Relaxed surfaces of Sb4Se5Te (P21/m)

Miller indices refer to the conventional cell with roughly a = 12.3 Å, b = 4.0 Å, c = 11.7 Å, beta = 90.3°. A slab's termination, or an adsorbate's site, needn't be the most stable one. Unless it was free, the lattice is the bulk crystal's, which may come from another functional.

A (100) slab (8 Sb, 10 Se and 2 Te atoms), relaxed in r2SCAN+rVV10 with the first 6 atoms held:
20
Lattice="4.0286 0 0 0 11.6806 0 0 0 25.7121" pbc="T T F"
Se 3.021 5.288 11.227
Sb 3.021 0.541 11.428
Se 1.007 2.339 12.219
Te 3.021 8.301 13.046
Sb 1.007 6.37 14.043
Se 1.007 11.257 14.286
Se 3.021 9.559 7.142
Se 1.007 6.53 8.001
Sb 1.007 11.28 7.98
Se 3.021 1.621 9.08
Sb 3.021 7.795 9.199
Sb 1.007 3.902 10.089
Se 1.007 10.289 10.342
Se 3.021 4.454 15.23
Sb 3.021 9.829 15.442
Sb 1.007 1.925 16.267
Se 1.007 7.589 16.325
Se 3.021 0.672 17.492
Sb 3.021 5.529 17.556
Te 1.007 3.715 18.641

A (30-1) slab (24 Sb, 30 Se and 6 Te atoms), relaxed in r2SCAN+rVV10 with the first 30 atoms held:
60
Lattice="4.0286 0 0 0 37.2296 0 0 0 28.7006" pbc="T T F"
Se 3.021 9.83 11.581
Sb 1.007 12.01 12.014
Sb 3.021 26.092 12.121
Se 3.021 13.969 12.168
Sb 1.007 29.883 12.291
Sb 3.021 18.376 12.563
Sb 1.007 22.167 12.733
Se 1.007 34.29 12.686
Sb 3.021 36.249 12.84
Se 1.007 1.199 13.274
Sb 3.021 3.744 13.477
Se 1.007 25.188 13.67
Te 3.021 28.389 13.868
Se 1.007 5.398 14.107
Se 1.007 16.984 14.336
Se 3.021 20.246 14.364
Se 3.021 31.832 14.593
Te 1.007 8.841 14.832
Se 3.021 12.041 15.03
Sb 1.007 33.485 15.224
Se 3.021 36.031 15.427
Sb 1.007 0.981 15.86
Se 3.021 2.94 16.015
Sb 3.021 15.063 15.968
Sb 1.007 18.854 16.137
Sb 3.021 7.347 16.41
Se 1.007 23.261 16.532
Sb 1.007 11.138 16.579
Sb 3.021 25.22 16.687
Se 1.007 27.399 17.12
Te 1.007 31.488 7.29
Se 3.021 34.997 8.458
Se 1.007 8.067 8.83
Sb 3.021 29.84 8.754
Sb 3.021 10.011 9.031
Sb 1.007 33.514 9.34
Se 1.007 12.195 9.438
Sb 3.021 14.77 9.68
Se 1.007 16.457 10.084
Se 1.007 28.176 10.368
Se 3.021 5.49 10.715
Se 3.021 31.435 10.748
Te 1.007 19.882 10.993
Se 3.021 23.114 11.196
Sb 1.007 7.144 11.334
Sb 3.021 30.086 17.366
Se 1.007 14.116 17.505
Te 3.021 17.348 17.708
Se 1.007 5.795 17.953
Se 1.007 31.739 17.986
Se 3.021 9.053 18.333
Se 3.021 20.773 18.617
Sb 1.007 22.46 19.021
Se 3.021 25.034 19.263
Sb 3.021 3.716 19.36
Sb 1.007 27.219 19.67
Sb 1.007 7.39 19.946
Se 3.021 29.162 19.871
Se 1.007 2.233 20.243
Te 3.021 5.742 21.41

A (301) slab (24 Sb, 30 Se and 6 Te atoms), relaxed in r2SCAN+rVV10 with the first 28 atoms held:
60
Lattice="4.0286 0 0 0 37.0189 0 0 0 28.3658" pbc="T T F"
Sb 3.021 24.65 11.861
Sb 1.007 10.539 11.966
Sb 3.021 6.893 12.107
Te 1.007 22.498 12.163
Te 3.021 2.658 12.335
Sb 1.007 18.263 12.391
Sb 3.021 14.617 12.532
Sb 1.007 0.506 12.637
Sb 1.007 32.813 13.233
Se 3.021 35.332 13.155
Se 1.007 8.328 13.449
Se 3.021 11.439 13.49
Se 3.021 31.141 13.881
Se 3.021 19.697 14.088
Se 1.007 16.48 14.278
Se 1.007 5.037 14.485
Se 1.007 24.738 14.876
Se 3.021 27.849 14.917
Sb 3.021 3.365 15.133
Se 1.007 0.846 15.211
Sb 3.021 35.671 15.729
Sb 1.007 21.561 15.834
Sb 3.021 17.915 15.975
Te 1.007 33.519 16.031
Te 3.021 13.68 16.203
Sb 1.007 29.285 16.259
Sb 3.021 25.638 16.4
Sb 1.007 11.528 16.505
Se 3.021 5.685 7.208
Se 1.007 2.338 7.437
Te 3.021 28.7 8.396
Sb 1.007 7.109 8.564
Sb 3.021 3.499 8.696
Sb 1.007 26.566 8.842
Se 3.021 24.365 9.31
Sb 1.007 21.758 9.433
Se 3.021 20.046 9.739
Se 3.021 8.631 10.194
Se 1.007 5.417 10.488
Se 1.007 31.206 10.553
Se 1.007 13.678 11.023
Se 3.021 16.821 11.071
Sb 3.021 29.52 11.154
Se 1.007 26.892 11.389
Se 3.021 9.285 16.977
Sb 1.007 6.658 17.212
Se 1.007 19.357 17.295
Se 3.021 22.5 17.342
Se 3.021 4.972 17.812
Se 3.021 30.76 17.878
Se 1.007 27.547 18.171
Se 1.007 16.132 18.627
Sb 3.021 14.419 18.933
Se 1.007 11.813 19.056
Sb 3.021 9.612 19.523
Sb 1.007 32.678 19.669
Sb 3.021 29.069 19.801
Te 1.007 7.478 19.969
Se 3.021 33.84 20.929
Se 1.007 30.493 21.158

A (20-1) slab (16 Sb, 20 Se and 4 Te atoms), relaxed in r2SCAN+rVV10:
40
Lattice="4.0286 0 0 0 26.4812 0 0 0 24.6483" pbc="T T F"
Se 1.007 15.769 7.438
Sb 3.021 3.596 7.856
Se 1.007 5.337 7.924
Se 1.007 1.013 8.168
Sb 3.021 25.298 8.263
Se 1.007 23.346 8.399
Se 3.021 11.955 8.499
Sb 1.007 17.981 8.645
Te 1.007 8.728 8.716
Sb 3.021 14.669 9.344
Sb 1.007 11.223 10.214
Se 3.021 3.33 10.445
Sb 3.021 7.563 10.513
Te 3.021 17.465 10.625
Se 3.021 21.117 10.636
Sb 1.007 1.358 10.74
Se 3.021 25.617 10.815
Sb 1.007 22.835 11.007
Se 1.007 14.149 11.132
Se 3.021 9.669 12.03
Se 1.007 6.459 12.618
Se 3.021 1.979 13.516
Sb 3.021 19.774 13.641
Se 1.007 16.992 13.834
Sb 3.021 14.769 13.908
Se 1.007 21.492 14.012
Te 1.007 25.144 14.023
Sb 1.007 8.565 14.136
Se 1.007 12.797 14.203
Sb 3.021 4.904 14.434
Sb 1.007 1.459 15.305
Te 3.021 7.4 15.932
Sb 3.021 24.628 16.003
Se 1.007 4.173 16.149
Se 3.021 19.262 16.25
Sb 1.007 17.311 16.385
Se 3.021 15.114 16.48
Se 3.021 10.791 16.725
Sb 1.007 12.532 16.793
Se 3.021 0.358 17.211
